Relaxed structures from a DFT study of these cases:
- MoO2Cl2 adsorbed on a full inhibitor layer of butanethiol (bound by BuSH → C4H9S* + ½ H2; 5.4 per nm²) on bare Pt(111)
- the reaction MoO2Cl2 → MoO2Cl* + Cl* at a full inhibitor layer of butanethiol (bound by BuSH → C4H9S* + ½ H2; 5.4 per nm²) on bare Pt(111)
- the reaction [C4H9S]* + MoO2Cl2 → Cl* + [C4H9S]MoO2Cl at a full inhibitor layer of butanethiol (bound by BuSH → C4H9S* + ½ H2; 5.4 per nm²) on bare Pt(111)
- MoO2Cl2 adsorbed on a full inhibitor layer of butanethiol (bound by BuSH → C4H9S* + ½ H2; 5.4 per nm²), less one molecule per cell, on bare Pt(111)
- the reaction [C4H9S]* + MoO2Cl2 → Cl* + [C4H9S]MoO2Cl at a full inhibitor layer of butanethiol (bound by BuSH → C4H9S* + ½ H2; 5.4 per nm²), less one molecule per cell, on bare Pt(111)

They can include metastable forms and reference structures, such as a clean host or a free molecule. Learned potentials proposed many of the starting structures, and made any amorphous part.

A slab (C36Cl2H81MoO2Pt100S9), relaxed in r2SCAN+rVV10 with the first 50 atoms held:
231
Lattice="13.878 0 0 -6.939 12.0187 0 0 0 32.5" pbc="T T F"
Pt 0 1.602 6
Pt 2.776 1.602 6
Pt 5.551 1.602 6
Pt 8.327 1.602 6
Pt 11.102 1.602 6
Pt -1.388 4.006 6
Pt 1.388 4.006 6
Pt 4.163 4.006 6
Pt 6.939 4.006 6
Pt 9.715 4.006 6
Pt -2.776 6.41 6
Pt 0 6.41 6
Pt 2.776 6.41 6
Pt 5.551 6.41 6
Pt 8.327 6.41 6
Pt -4.163 8.814 6
Pt -1.388 8.814 6
Pt 1.388 8.814 6
Pt 4.163 8.814 6
Pt 6.939 8.814 6
Pt -5.551 11.217 6
Pt -2.776 11.217 6
Pt 0 11.217 6
Pt 2.776 11.217 6
Pt 5.551 11.217 6
Pt 1.388 0.801 8.266
Pt 4.163 0.801 8.266
Pt 6.939 0.801 8.266
Pt 9.715 0.801 8.266
Pt 12.49 0.801 8.266
Pt 0 3.205 8.266
Pt 2.776 3.205 8.266
Pt 5.551 3.205 8.266
Pt 8.327 3.205 8.266
Pt 11.102 3.205 8.266
Pt -1.388 5.609 8.266
Pt 1.388 5.609 8.266
Pt 4.163 5.609 8.266
Pt 6.939 5.609 8.266
Pt 9.715 5.609 8.266
Pt -2.776 8.012 8.266
Pt 0 8.012 8.266
Pt 2.776 8.012 8.266
Pt 5.551 8.012 8.266
Pt 8.327 8.012 8.266
Pt -4.163 10.416 8.266
Pt -1.388 10.416 8.266
Pt 1.388 10.416 8.266
Pt 4.163 10.416 8.266
Pt 6.939 10.416 8.266
Pt 2.781 0.003 10.492
Pt -1.357 2.369 10.468
Pt 4.163 2.388 10.476
Pt -2.757 4.8 10.494
Pt 0.044 4.781 10.469
Pt 2.79 4.81 10.512
Pt 5.574 4.811 10.496
Pt 8.341 4.779 10.507
Pt -4.156 7.199 10.489
Pt 1.44 7.203 10.472
Pt 6.911 7.219 10.522
Pt -0.002 9.569 10.491
Pt 8.313 9.584 10.509
Pt -1.376 11.97 10.496
Pt 1.376 11.973 10.547
Pt 4.168 11.976 10.519
Pt 6.932 12.003 10.505
Pt 7 2.401 10.55
Pt 9.719 2.416 10.558
Pt -1.42 7.231 10.583
Pt -2.811 9.618 10.608
Pt 2.85 9.63 10.584
Pt 1.417 2.397 10.675
Pt 4.192 7.212 10.686
Pt 5.579 9.608 10.736
Pt 5.585 1.569 12.67
Pt 11.126 1.58 12.698
Pt -1.31 3.951 12.685
Pt 4.179 3.95 12.701
Pt 0.054 6.348 12.709
Pt 8.355 6.311 12.668
Pt 1.438 8.741 12.701
Pt -5.538 11.186 12.701
Pt -4.071 8.77 12.831
Pt -0.036 11.099 12.836
Pt -2.808 11.185 12.844
Pt 0.062 1.6 12.877
Pt 2.786 1.596 12.935
Pt 8.327 1.561 12.897
Pt 6.964 3.91 12.856
Pt 9.796 3.919 12.914
Pt -2.664 6.344 12.862
Pt 2.858 6.401 12.901
Pt 5.584 6.39 12.945
Pt -1.331 8.666 12.926
Pt 2.785 11.156 12.923
Pt 1.43 3.935 12.952
Pt 6.941 8.831 12.956
Pt 5.576 11.153 12.979
Pt 4.178 8.788 13.13
S 8.445 8.189 14.548
S 12.832 0.697 14.625
S 1.696 5.454 14.646
S 8.772 0.264 14.715
S 3.49 0.373 14.725
S 6.022 4.897 14.668
S 10.407 5.249 14.695
S -0.839 9.952 14.747
H 5.793 1.04 15.136
H 0.986 8.394 15.069
H -1.756 3.628 15.327
S 3.794 8.787 15.354
H 10.306 1.949 15.533
H 4.615 2.258 15.65
H 3.519 4.138 15.556
H -4.385 10.097 15.637
C 4.85 1.19 15.671
C -2.099 4.586 15.733
H -1.275 5.302 15.657
C 0.521 9.171 15.686
H -6.216 11.459 15.715
H 8.084 4.45 15.795
H 5.869 7.668 15.839
H 1.268 9.951 15.852
C 0.127 0.307 15.996
C 9.869 1.043 15.955
C 2.862 4.905 15.964
C 7.255 5.12 16.025
H 7.632 6.145 16.004
C -4.916 9.215 15.999
H 6.015 9.418 15.994
H 10.662 0.312 16.126
H 0.792 1.174 16.055
H 3.457 5.803 16.171
C 5.372 8.564 16.221
H -3.175 7.998 16.331
H 8.047 9.513 16.514
H -0.683 7.774 16.793
C -4.055 8.337 16.891
H 8.256 1.989 17.036
H 1.632 3.465 16.986
C 0.02 8.593 16.997
C 4.931 0.67 17.098
H -1.634 11.658 17.094
C 9.084 1.295 17.234
H 10.423 3.75 17.174
H 6.097 3.767 17.221
C 2.085 4.445 17.183
C 11.257 4.46 17.156
H 9.26 7.436 17.162
H 5.657 11.224 17.204
C 13.195 0.122 17.269
C 6.574 4.75 17.332
H 1.749 7.349 17.254
H 0.839 11.605 17.288
H 12.476 0.945 17.356
H 1.254 5.135 17.366
H 2.928 -0.001 17.49
H -3.034 5.422 17.481
H 5.762 5.457 17.546
H 5.697 1.27 17.606
H -0.536 9.354 17.56
H 3.154 1.717 17.715
C 5.109 8.444 17.716
H -1.099 3.074 17.802
C 1.189 8.086 17.839
C 8.561 0.031 17.91
C 3.627 0.743 17.884
H 9.759 1.81 17.932
H 4.476 7.567 17.905
H -2.903 9.847 17.895
H 1.885 8.911 18.018
H 2.431 11.312 17.965
C -1.544 4.018 18.14
H -0.732 4.751 18.127
H 7.012 7.513 18.054
H 4.537 9.305 18.077
C -3.618 9.061 18.161
H 3.828 3.751 18.255
H 8.355 4.007 18.283
C 2.955 4.387 18.437
H 6.996 9.231 18.379
C 0.169 0.099 18.533
C 7.536 4.695 18.516
C 6.411 8.313 18.5
H -6.049 11.295 18.483
H 0.765 1.018 18.576
H 3.349 5.391 18.639
H -4.479 9.569 18.612
H 7.999 5.677 18.666
H -2.161 7.565 18.744
H 0.061 6.654 19.026
C 0.753 7.491 19.168
C -3.005 8.106 19.175
C 8.018 0.297 19.305
H 7.23 1.054 19.287
C 3.842 0.519 19.374
H 1.803 2.875 19.483
H -3.743 7.367 19.501
H 11.005 3.118 19.604
C -2.081 3.872 19.557
H -2.576 11.594 19.558
H 6.404 3.249 19.663
C 2.187 3.885 19.652
H 1.607 7.119 19.737
H 5.618 11.098 19.737
H 4.452 1.318 19.804
C 6.833 4.246 19.79
H 0.237 8.234 19.783
H 0.662 11.411 19.75
C 6.248 11.99 19.783
H 2.897 0.491 19.92
H 12.52 0.833 19.882
H 1.334 4.532 19.867
H -2.505 4.815 19.911
H 8.807 0.658 19.971
H 6.017 4.924 20.049
C 6.204 8.04 19.982
H 5.536 7.191 20.141
H -2.645 8.632 20.062
O 3.09 9.875 20.082
H -1.296 3.575 20.255
H 2.818 3.859 20.541
H 7.149 7.827 20.488
H 5.756 8.903 20.479
H 7.519 4.208 20.637
H 6.853 11.93 20.689
Mo 2.936 9.349 21.683
O 3.196 7.684 21.769
Cl 0.866 9.86 22.46
Cl 4.448 10.445 22.967

A slab (C36Cl2H81MoO2Pt100S9), relaxed in r2SCAN+rVV10 with the first 50 atoms held:
231
Lattice="13.878 0 0 -6.939 12.0187 0 0 0 32.5" pbc="T T F"
Pt 0 1.602 6
Pt 2.776 1.602 6
Pt 5.551 1.602 6
Pt 8.327 1.602 6
Pt 11.102 1.602 6
Pt -1.388 4.006 6
Pt 1.388 4.006 6
Pt 4.163 4.006 6
Pt 6.939 4.006 6
Pt 9.715 4.006 6
Pt -2.776 6.41 6
Pt 0 6.41 6
Pt 2.776 6.41 6
Pt 5.551 6.41 6
Pt 8.327 6.41 6
Pt -4.163 8.814 6
Pt -1.388 8.814 6
Pt 1.388 8.814 6
Pt 4.163 8.814 6
Pt 6.939 8.814 6
Pt -5.551 11.217 6
Pt -2.776 11.217 6
Pt 0 11.217 6
Pt 2.776 11.217 6
Pt 5.551 11.217 6
Pt 1.388 0.801 8.266
Pt 4.163 0.801 8.266
Pt 6.939 0.801 8.266
Pt 9.715 0.801 8.266
Pt 12.49 0.801 8.266
Pt 0 3.205 8.266
Pt 2.776 3.205 8.266
Pt 5.551 3.205 8.266
Pt 8.327 3.205 8.266
Pt 11.102 3.205 8.266
Pt -1.388 5.609 8.266
Pt 1.388 5.609 8.266
Pt 4.163 5.609 8.266
Pt 6.939 5.609 8.266
Pt 9.715 5.609 8.266
Pt -2.776 8.012 8.266
Pt 0 8.012 8.266
Pt 2.776 8.012 8.266
Pt 5.551 8.012 8.266
Pt 8.327 8.012 8.266
Pt -4.163 10.416 8.266
Pt -1.388 10.416 8.266
Pt 1.388 10.416 8.266
Pt 4.163 10.416 8.266
Pt 6.939 10.416 8.266
Pt 2.784 0.005 10.487
Pt -1.352 2.375 10.468
Pt 4.165 2.389 10.475
Pt -2.754 4.801 10.499
Pt 0.042 4.784 10.475
Pt 2.788 4.81 10.512
Pt 5.574 4.81 10.496
Pt 8.343 4.778 10.507
Pt -4.152 7.197 10.49
Pt 1.44 7.203 10.474
Pt 6.911 7.217 10.523
Pt 0 9.569 10.493
Pt 8.316 9.579 10.507
Pt -1.374 11.971 10.493
Pt 1.378 11.971 10.545
Pt 4.174 11.972 10.517
Pt 6.936 12.004 10.504
Pt 7.001 2.4 10.551
Pt 9.72 2.417 10.553
Pt -1.417 7.23 10.589
Pt -2.809 9.614 10.607
Pt 2.854 9.626 10.58
Pt 1.417 2.4 10.679
Pt 4.193 7.213 10.688
Pt 5.585 9.606 10.741
Pt 5.587 1.571 12.671
Pt 11.139 1.58 12.683
Pt -1.312 3.952 12.702
Pt 4.179 3.951 12.702
Pt 8.359 6.309 12.667
Pt 0.06 6.351 12.718
Pt 1.447 8.746 12.705
Pt -5.528 11.181 12.689
Pt -4.066 8.764 12.837
Pt -0.028 11.104 12.834
Pt -2.8 11.184 12.83
Pt 0.056 1.601 12.885
Pt 2.784 1.599 12.93
Pt 8.332 1.56 12.892
Pt 6.969 3.906 12.857
Pt 9.8 3.917 12.916
Pt -2.655 6.344 12.877
Pt 2.866 6.408 12.904
Pt 5.59 6.384 12.946
Pt -1.324 8.669 12.928
Pt 2.799 11.159 12.912
Pt 1.43 3.937 12.955
Pt 6.948 8.826 12.964
Pt 5.587 11.16 12.981
Pt 4.192 8.789 13.134
S 1.687 5.471 14.637
S 8.449 8.178 14.558
S 8.799 0.259 14.704
S 3.52 0.38 14.709
S 12.901 0.661 14.662
S 6.011 4.884 14.667
S 10.387 5.249 14.702
S -0.855 9.977 14.739
H 1.043 8.51 15.075
H 5.82 1.012 15.2
H 10.459 1.873 15.377
S 3.789 8.89 15.351
H -6.023 11.393 15.351
H -1.218 4.961 15.512
H 4.647 2.266 15.632
H 3.505 4.167 15.584
H -4.394 10.098 15.633
C 4.857 1.194 15.687
H 11.712 3.479 15.698
C 0.495 9.22 15.704
C 0.33 0.145 15.845
H 8.075 4.484 15.815
C -2.188 4.565 15.822
C 9.93 1.069 15.887
H 0.967 1.025 15.973
C 2.828 4.924 15.98
C 7.225 5.129 16.038
H 7.573 6.165 16.027
H 5.517 7.332 15.993
H 6.094 8.996 16.008
C -4.945 9.231 15.999
H 1.179 10.036 15.955
H 10.645 0.291 16.168
H 3.406 5.826 16.213
C 5.254 8.354 16.28
H -3.221 8.033 16.443
H 8.004 9.551 16.473
H -0.684 7.702 16.672
H 8.382 2.276 16.774
H 1.582 3.464 16.949
C -4.118 8.395 16.957
C -0.035 8.542 16.954
H 5.877 10.966 16.967
C 4.855 0.697 17.126
C 9.142 1.551 17.094
H 6.1 3.745 17.242
C 2.02 4.446 17.171
C -2.572 4.977 17.241
H 1.729 7.353 17.221
H -1.725 11.68 17.155
C 6.649 11.721 17.158
H 12.292 1.391 17.302
C 6.536 4.749 17.338
H 1.177 5.127 17.335
H 9.19 7.509 17.263
H 0.736 12.01 17.311
H 2.824 0.06 17.448
H 10.231 4.813 17.386
H -2.414 6.054 17.36
H 5.692 5.426 17.52
H -0.651 9.244 17.532
H 5.604 1.293 17.664
H 3.07 1.778 17.657
H 9.841 2.098 17.743
C 1.128 8.051 17.813
C 4.93 8.458 17.766
H -6.453 11.232 17.762
C 8.491 0.428 17.896
C 3.52 0.8 17.857
C 12.995 0.857 17.949
H -3.039 10.002 17.878
H 4.166 7.716 18.029
H 1.785 8.897 18.034
H 4.474 9.431 17.979
H 2.28 11.642 18.051
H -0.086 1.575 18.182
H 11.868 3.148 18.194
H -0.733 4.337 18.17
C -3.727 9.209 18.188
H 3.743 3.763 18.281
C -1.811 4.214 18.317
H 8.229 3.981 18.422
C 2.854 4.383 18.449
H 6.606 7.293 18.446
H 6.912 9.014 18.389
C 7.477 4.768 18.541
H 8.032 5.713 18.564
H -4.614 9.713 18.59
H 3.229 5.389 18.673
C 6.154 8.268 18.654
H 0.049 6.528 18.926
H -2.194 7.857 18.902
H 4.533 11.747 19.006
H 7.29 1.758 19.122
C 0.681 7.403 19.112
C 12.293 0.416 19.225
C 7.968 0.908 19.241
C -3.09 8.357 19.275
C 3.68 0.593 19.356
H 1.69 2.842 19.432
C 2.062 3.85 19.634
H -3.782 7.583 19.619
H -2.755 11.665 19.569
C -2.203 4.636 19.727
H 1.536 7.074 19.709
H 0.1 8.1 19.721
H 7.417 0.123 19.763
H 11.879 1.266 19.773
H 4.285 1.39 19.798
H 6.144 3.65 19.838
H 1.198 4.485 19.844
C 6.723 4.579 19.85
H 2.718 0.581 19.872
H 8.788 1.235 19.887
H 10.602 4.497 19.889
H -1.977 5.688 19.909
O 2.703 10.025 19.945
H 6.045 11.918 19.896
H 6.02 5.399 20.016
C 5.821 8.387 20.135
H -2.799 8.957 20.139
H 5.028 7.691 20.423
H 5.465 9.393 20.369
H 2.672 3.805 20.538
H -1.674 4.046 20.478
H 7.4 4.537 20.704
H 6.691 8.183 20.763
Mo 2.348 10.042 21.598
Cl 0.1 10.145 21.927
O 2.969 8.652 22.32
Cl 3.286 11.885 22.529

A slab (C36H81Pt100S9), relaxed in r2SCAN+rVV10 with the first 50 atoms held:
226
Lattice="13.878 0 0 -6.939 12.0187 0 0 0 27.5" pbc="T T F"
Pt 0 1.602 6
Pt 2.776 1.602 6
Pt 5.551 1.602 6
Pt 8.327 1.602 6
Pt 11.102 1.602 6
Pt -1.388 4.006 6
Pt 1.388 4.006 6
Pt 4.163 4.006 6
Pt 6.939 4.006 6
Pt 9.715 4.006 6
Pt -2.776 6.41 6
Pt 0 6.41 6
Pt 2.776 6.41 6
Pt 5.551 6.41 6
Pt 8.327 6.41 6
Pt -4.163 8.814 6
Pt -1.388 8.814 6
Pt 1.388 8.814 6
Pt 4.163 8.814 6
Pt 6.939 8.814 6
Pt -5.551 11.217 6
Pt -2.776 11.217 6
Pt 0 11.217 6
Pt 2.776 11.217 6
Pt 5.551 11.217 6
Pt 1.388 0.801 8.266
Pt 4.163 0.801 8.266
Pt 6.939 0.801 8.266
Pt 9.715 0.801 8.266
Pt 12.49 0.801 8.266
Pt 0 3.205 8.266
Pt 2.776 3.205 8.266
Pt 5.551 3.205 8.266
Pt 8.327 3.205 8.266
Pt 11.102 3.205 8.266
Pt -1.388 5.609 8.266
Pt 1.388 5.609 8.266
Pt 4.163 5.609 8.266
Pt 6.939 5.609 8.266
Pt 9.715 5.609 8.266
Pt -2.776 8.012 8.266
Pt 0 8.012 8.266
Pt 2.776 8.012 8.266
Pt 5.551 8.012 8.266
Pt 8.327 8.012 8.266
Pt -4.163 10.416 8.266
Pt -1.388 10.416 8.266
Pt 1.388 10.416 8.266
Pt 4.163 10.416 8.266
Pt 6.939 10.416 8.266
Pt -1.36 2.369 10.469
Pt 4.144 2.4 10.458
Pt 7.002 2.429 10.546
Pt -2.758 4.818 10.511
Pt 0.011 4.831 10.474
Pt 2.793 4.85 10.472
Pt 5.573 4.834 10.493
Pt 8.346 4.789 10.508
Pt -4.11 7.206 10.494
Pt 1.407 7.208 10.507
Pt 6.908 7.237 10.519
Pt -0.016 9.572 10.497
Pt 2.826 9.647 10.542
Pt 8.336 9.577 10.514
Pt -4.16 11.98 10.486
Pt -1.388 11.978 10.483
Pt 1.372 12.002 10.52
Pt 1.394 2.306 10.555
Pt 9.735 2.423 10.556
Pt -2.784 9.59 10.638
Pt 4.196 11.96 10.551
Pt 6.894 11.969 10.558
Pt -1.369 7.202 10.732
Pt 4.172 7.253 10.682
Pt 5.598 9.619 10.653
Pt 5.582 1.615 12.633
Pt 1.409 3.956 12.648
Pt 8.35 6.368 12.629
Pt 11.147 1.559 12.687
Pt -1.314 3.943 12.688
Pt 4.135 3.978 12.689
Pt 1.446 8.8 12.69
Pt -5.555 11.228 12.699
Pt -0.057 11.139 12.801
Pt -2.81 11.208 12.84
Pt 0.027 1.579 12.878
Pt 2.77 1.634 12.874
Pt 8.316 1.637 12.874
Pt 9.794 3.942 12.923
Pt 6.949 3.973 12.874
Pt 2.859 6.427 12.927
Pt 5.566 6.432 12.918
Pt -4.085 8.785 12.869
Pt 6.925 8.896 12.911
Pt 2.765 11.267 12.851
Pt 0.082 6.333 12.983
Pt -2.671 6.361 12.964
Pt -1.317 8.676 13.018
Pt 4.187 8.884 12.967
Pt 5.759 11.208 13.898
S 5.905 4.969 14.647
S 8.397 8.408 14.631
S 8.731 0.336 14.689
S 3.602 0.515 14.694
S 10.279 5.234 14.729
S -0.843 10.079 14.739
S 1.522 6.243 14.795
S 13.064 1.178 14.929
H 5.947 1.056 15.018
S 4.295 9.842 15.001
H 2.387 4.005 15.137
H -1.367 4.427 15.104
H -4.991 10.686 15.156
H 1.12 8.731 15.264
H 4.879 2.383 15.506
H 0.655 4.113 15.468
C 5.033 1.301 15.565
C 1.617 4.6 15.639
H 7.934 5.926 15.587
H 10.012 2.044 15.82
C -2.242 4.533 15.753
C 0.487 9.433 15.811
C -5.229 9.825 15.776
H 1.303 0.408 15.861
H 10.787 0.451 15.921
H 4.728 7.677 15.867
C 9.839 0.983 16.001
H 11.321 3.528 16.041
C 7.003 5.539 15.996
H 6.162 8.686 16.053
H 1.098 10.303 16.065
C 0.456 0.977 16.235
C 5.079 8.666 16.172
H -3.257 9.12 16.255
H 7.69 10.008 16.268
H 0.802 1.995 16.448
H 6.458 6.366 16.462
H 7.914 3.677 16.557
H -0.732 7.935 16.733
C -4.133 9.519 16.78
H 4.029 4.518 16.898
H -2.629 6.328 16.882
C 5.118 0.818 17.004
C 7.237 4.421 16.997
C -2.006 5.431 16.972
H -0.97 5.785 16.961
C -0.145 8.806 17.041
H -1.853 11.742 17.024
C 1.911 4.744 17.123
H 3.519 6.177 17.098
H 6.295 3.899 17.209
H -3.811 10.47 17.226
H 6.4 11.36 17.185
C 9.159 0.697 17.336
H 1.824 11.694 17.323
H 6.106 1.102 17.388
H 8.988 7.617 17.426
C -0.197 0.348 17.45
H 3.057 1.167 17.491
H 8.292 1.356 17.462
C 3.336 5.157 17.457
H -0.85 9.514 17.495
H 1.72 3.764 17.583
H 1.201 5.438 17.587
H 1.606 7.704 17.613
H 3.529 8.897 17.623
C 4.613 9.03 17.571
H 12.781 0.913 17.708
H -1.009 3.046 17.837
H 4.793 10.094 17.761
C 4.043 1.402 17.907
H 4.128 2.493 17.89
C -4.588 8.569 17.879
H 8.772 5.452 18.097
C 0.894 8.395 18.079
H 10.609 4.22 18.211
C -2.3 4.725 18.296
C 7.811 4.968 18.301
H 8.389 8.983 18.349
H 10.957 0.175 18.375
H 5.207 7.145 18.405
H 1.472 9.28 18.373
H -5.328 11.724 18.429
C 10.089 0.821 18.537
H -2.615 7.924 18.505
H 10.478 1.843 18.608
C 0.711 0.281 18.67
C -1.223 3.717 18.673
H 7.151 5.758 18.677
C 5.278 8.204 18.664
H 6.347 8.435 18.698
H 1.052 1.292 18.922
H -0.292 4.223 18.933
C -3.527 8.333 18.943
H 8.664 3.113 19.018
C 3.605 5.059 18.953
H -2.409 5.464 19.096
H -0.287 6.856 19.052
H 4.655 5.236 19.198
C 4.146 0.895 19.337
H 3.345 4.065 19.328
C 0.275 7.757 19.314
C 7.982 3.893 19.362
H -3.258 9.27 19.44
H -2.903 11.826 19.376
H -1.52 3.102 19.526
H 3.006 5.784 19.51
H 7.025 3.415 19.591
H 6.638 10.651 19.641
H -3.874 7.637 19.71
C 9.405 0.418 19.837
H 5.122 1.14 19.767
H -0.419 8.444 19.804
H 2.153 11.39 19.796
C 6.95 11.674 19.868
H 8.513 1.022 20.023
H 3.378 1.329 19.981
H 1.035 7.473 20.045
H 3.583 8.163 20.008
C 4.639 8.444 20.025
H 12.993 0.221 20.139
H 8.386 4.3 20.291
H 4.691 9.5 20.303
H 10.071 0.533 20.695
H -6.276 11.636 20.743
H 5.127 7.865 20.811

A slab (C36Cl2H81MoO2Pt100S9), relaxed in r2SCAN+rVV10 with the first 50 atoms held:
231
Lattice="13.878 0 0 -6.939 12.0187 0 0 0 32.5" pbc="T T F"
Pt 0 1.602 6
Pt 2.776 1.602 6
Pt 5.551 1.602 6
Pt 8.327 1.602 6
Pt 11.102 1.602 6
Pt -1.388 4.006 6
Pt 1.388 4.006 6
Pt 4.163 4.006 6
Pt 6.939 4.006 6
Pt 9.715 4.006 6
Pt -2.776 6.41 6
Pt 0 6.41 6
Pt 2.776 6.41 6
Pt 5.551 6.41 6
Pt 8.327 6.41 6
Pt -4.163 8.814 6
Pt -1.388 8.814 6
Pt 1.388 8.814 6
Pt 4.163 8.814 6
Pt 6.939 8.814 6
Pt -5.551 11.217 6
Pt -2.776 11.217 6
Pt 0 11.217 6
Pt 2.776 11.217 6
Pt 5.551 11.217 6
Pt 1.388 0.801 8.266
Pt 4.163 0.801 8.266
Pt 6.939 0.801 8.266
Pt 9.715 0.801 8.266
Pt 12.49 0.801 8.266
Pt 0 3.205 8.266
Pt 2.776 3.205 8.266
Pt 5.551 3.205 8.266
Pt 8.327 3.205 8.266
Pt 11.102 3.205 8.266
Pt -1.388 5.609 8.266
Pt 1.388 5.609 8.266
Pt 4.163 5.609 8.266
Pt 6.939 5.609 8.266
Pt 9.715 5.609 8.266
Pt -2.776 8.012 8.266
Pt 0 8.012 8.266
Pt 2.776 8.012 8.266
Pt 5.551 8.012 8.266
Pt 8.327 8.012 8.266
Pt -4.163 10.416 8.266
Pt -1.388 10.416 8.266
Pt 1.388 10.416 8.266
Pt 4.163 10.416 8.266
Pt 6.939 10.416 8.266
Pt -1.345 2.386 10.486
Pt 4.15 2.398 10.462
Pt 7.005 2.424 10.539
Pt 9.743 2.429 10.53
Pt -2.709 4.805 10.511
Pt 2.773 4.833 10.541
Pt 5.559 4.818 10.479
Pt 8.34 4.801 10.482
Pt -4.101 7.18 10.496
Pt 1.377 7.186 10.504
Pt 6.933 7.237 10.514
Pt -5.514 9.572 10.502
Pt -0.03 9.565 10.503
Pt 2.796 9.642 10.532
Pt -4.16 12.002 10.474
Pt -1.386 11.967 10.482
Pt 1.357 11.997 10.523
Pt 4.181 11.97 10.538
Pt 1.403 2.377 10.629
Pt 0.066 4.784 10.589
Pt 4.192 7.256 10.566
Pt -2.775 9.575 10.619
Pt 5.618 9.642 10.641
Pt 6.908 11.987 10.557
Pt -1.369 7.181 10.698
Pt 5.596 1.575 12.637
Pt 8.332 6.354 12.647
Pt 11.129 1.584 12.692
Pt 4.159 3.951 12.704
Pt 1.413 8.759 12.697
Pt -5.508 11.173 12.687
Pt -1.309 3.906 12.776
Pt 9.762 3.947 12.813
Pt 6.934 3.961 12.848
Pt 2.788 6.39 12.833
Pt 5.561 6.427 12.846
Pt -4.02 8.728 12.844
Pt 4.172 8.773 12.827
Pt -0.082 11.108 12.841
Pt -2.787 11.16 12.817
Pt 2.685 11.245 12.847
Pt 0.079 1.557 12.858
Pt 2.798 1.568 12.853
Pt 8.318 1.65 12.862
Pt 6.991 8.878 12.912
Pt -2.604 6.301 12.963
Pt -1.269 8.61 13.029
Pt 1.459 3.903 13.061
Pt 0.114 6.26 13.071
Pt 5.51 11.167 13.351
S 5.804 4.955 14.569
S 9.959 5.313 14.607
S 8.49 8.307 14.612
S 3.565 0.407 14.672
S 8.705 0.364 14.684
S 13.013 0.853 14.776
S 4.322 9.82 14.841
S -0.86 10.028 14.797
H 5.72 1.548 14.901
Cl 2.584 6.983 15.137
S 2.143 4.076 15.256
C 4.846 1.405 15.554
Mo 0.106 5.92 15.582
H 5.632 7.942 15.551
H 1.017 8.717 15.613
H -3.817 9.877 15.597
H 7.162 10.919 15.562
H 10.516 1.651 15.702
H 4.362 2.382 15.666
H 11.281 3.615 15.755
O -0.716 4.453 15.812
H 7.725 5.812 15.816
H 1.218 10.442 15.846
H 1.225 0.3 15.871
O -1.07 7.109 15.921
C 0.508 9.616 15.947
C -6.73 11.936 15.941
C 9.923 0.786 15.983
H 2.19 1.843 16.038
H 9.515 3.526 16.019
C 10.389 4.184 16.003
C 5.365 8.881 16.031
C -4.639 9.293 16.009
H 3.646 11.934 16.007
H 0.547 2.516 16.071
C 6.725 5.46 16.077
H 6.282 9.449 16.198
C 1.593 2.714 16.305
H -5.384 9.964 16.426
H 6.139 6.295 16.467
H -3.453 7.604 16.554
H 6 0.024 16.711
H 7.446 3.553 16.772
C 5.272 0.818 16.889
H 5.725 3.805 16.99
C -4.177 8.27 17.03
C 6.698 4.301 17.061
H -2.543 5.694 17.183
H 3.813 7.941 17.176
C 13.499 0.039 17.334
C 9.205 0.935 17.32
C 10.503 4.994 17.281
H 8.842 7.657 17.335
C 4.585 8.7 17.325
H -3.185 11.387 17.33
H 8.339 0.264 17.355
H 5.812 1.609 17.423
H 8.799 1.946 17.42
H 9.595 5.593 17.381
C 0.005 9.504 17.379
H 5.583 11.561 17.361
H -0.573 8.586 17.489
H -0.572 1.095 17.551
H 4.052 9.627 17.567
H -0.669 10.334 17.606
H 3.3 1.004 17.716
H 3.252 4.578 17.691
C 4.132 0.299 17.757
C 1.741 3.049 17.789
H -1.46 3.052 17.839
Cl 1.051 6.249 17.774
H 3.898 2.971 17.974
H -2.667 9.476 17.953
H 0.947 3.738 18.074
H 1.873 8.737 18.1
C 3.074 3.644 18.234
H 6.129 7.489 18.223
H 1.56 2.122 18.349
C -3.541 8.9 18.264
H 7.595 10.415 18.275
H 1.68 10.462 18.341
H 11.027 1.236 18.435
C 1.153 9.505 18.385
C -6.433 11.486 18.436
H 3.548 11.597 18.359
H -5.439 11.938 18.379
C 10.135 0.608 18.488
H 9.965 3.331 18.543
C 10.686 4.154 18.544
C 6.901 4.743 18.508
C 5.462 8.308 18.51
H 7.843 5.292 18.61
C -1.775 3.628 18.712
H -4.237 9.612 18.721
H -1.072 4.458 18.811
H 6.102 5.444 18.773
H 6.114 9.143 18.778
H -2.347 7.199 18.885
C 4.537 0.089 19.208
H 7.623 2.82 19.204
C -3.112 7.864 19.294
H -1.568 11.408 19.293
H 5.899 3.072 19.448
H 10.431 4.776 19.409
C 6.873 3.565 19.471
H 3.965 7.061 19.462
H -1.683 2.993 19.597
H -3.961 7.249 19.61
H 4.849 1.031 19.666
C 3.075 3.914 19.732
C 4.622 7.899 19.712
C 0.671 9.238 19.803
H -3.229 11.707 19.8
C 6.844 11.719 19.816
H 8.537 0.199 19.903
C 9.484 0.745 19.857
H 0.189 8.26 19.861
H 5.849 11.27 19.89
H -0.202 0.769 20.016
H 2.261 4.593 19.995
H 3.983 8.725 20.035
H 9.278 1.789 20.101
H 4.01 4.37 20.064
H -0.054 9.989 20.13
H -2.695 8.343 20.182
H 2.935 2.988 20.299
H 7.063 3.88 20.499
H 1.499 9.248 20.516
H 10.135 0.35 20.639
H 5.245 7.605 20.559
H -6.413 11.288 20.603
